Relaxed point defects in RuTe2Ge20 (P-3m1)

Each is one defect in a periodic cell, named by the atoms that it adds and removes. Nearby atoms may have rearranged, and its site needn't be the most stable one. Unless it was free, the lattice is the bulk crystal's, which may come from another functional.

One Ge vacancy (Ge79Ru4Te8), relaxed in r2SCAN+rVV10:
91
Lattice="-8.0347 0 0 4.0173 -6.9582 0 0 0 37.9091" pbc="T T T"
Ru -4.017 -6.955 0.069
Ru -6.023 -3.481 0.069
Ru -2.012 -3.481 0.069
Ru -4.017 0 0.068
Te -4.017 -4.639 1.421
Te 0 -4.638 1.392
Te -6.027 -1.16 1.392
Te -2.008 -1.16 1.392
Ge 0 -4.721 4.057
Ge -5.955 -1.119 4.057
Ge -2.08 -1.119 4.057
Ge -2.337 -5.609 4.521
Ge 2.337 -5.609 4.521
Ge -4.017 -2.698 4.521
Ge 0 -2.319 4.627
Ge -2.03 -5.786 7.002
Ge 2.03 -5.786 7.002
Ge -4.017 -2.344 7.002
Ge 0 -2.319 7.099
Ge -4.017 0 7.793
Ge -4.017 -6.946 7.888
Ge -6.015 -3.485 7.888
Ge -2.02 -3.485 7.888
Ge -4.017 -6.955 10.343
Ge -6.023 -3.481 10.343
Ge -2.011 -3.481 10.343
Ge -4.017 0 10.275
Ge 0 -4.649 11.14
Ge -6.017 -1.155 11.14
Ge -2.017 -1.155 11.14
Ge -4.017 -4.639 11.162
Ge -4.017 -4.639 13.618
Ge 0 -4.644 13.602
Ge -6.022 -1.157 13.602
Ge -2.013 -1.157 13.602
Ge -2.007 -5.799 14.429
Ge 2.007 -5.799 14.429
Ge -4.017 -2.318 14.429
Ge 0 -2.319 14.413
Ge -2.008 -5.799 16.887
Ge 2.008 -5.799 16.887
Ge -4.017 -2.318 16.887
Ge 0 -2.319 16.877
Ge -2.007 -3.478 17.701
Ge 2.007 -3.478 17.701
Ge -4.017 0 17.706
Ge 0 -0.002 17.701
Ge -2.008 -3.479 20.161
Ge 2.008 -3.479 20.161
Ge -4.017 0 20.165
Ge 0 -0.001 20.161
Ge -4.017 -4.639 20.977
Ge 0 -4.638 20.98
Ge -6.026 -1.16 20.98
Ge -2.008 -1.16 20.98
Ge -4.017 -4.639 23.437
Ge 0 -4.639 23.439
Ge -6.026 -1.16 23.439
Ge -2.008 -1.16 23.439
Ge -2.009 -5.798 24.255
Ge 2.009 -5.798 24.255
Ge -4.017 -2.32 24.255
Ge 0 -2.319 24.257
Ge -2.009 -5.798 26.715
Ge 2.009 -5.798 26.715
Ge -4.017 -2.32 26.715
Ge 0 -2.319 26.715
Ge -2.009 -3.479 27.533
Ge 2.009 -3.479 27.533
Ge -4.017 0 27.529
Ge 0 0 27.533
Ge -2.009 -3.479 29.992
Ge 2.009 -3.479 29.992
Ge -4.017 0 29.987
Ge 0 0 29.992
Ge -4.017 -4.639 30.81
Ge 0 -4.641 30.809
Ge -6.024 -1.159 30.809
Ge -2.01 -1.159 30.809
Ge -4.017 -4.639 33.276
Ge 0 -4.645 33.275
Ge -6.021 -1.157 33.275
Ge -2.014 -1.157 33.275
Ge -2.011 -5.797 34.093
Ge 2.011 -5.797 34.093
Ge -4.017 -2.322 34.093
Ge 0 -2.319 34.064
Te -2.012 -5.797 36.744
Te 2.012 -5.797 36.744
Te -4.017 -2.323 36.744
Te 0 -2.319 36.705
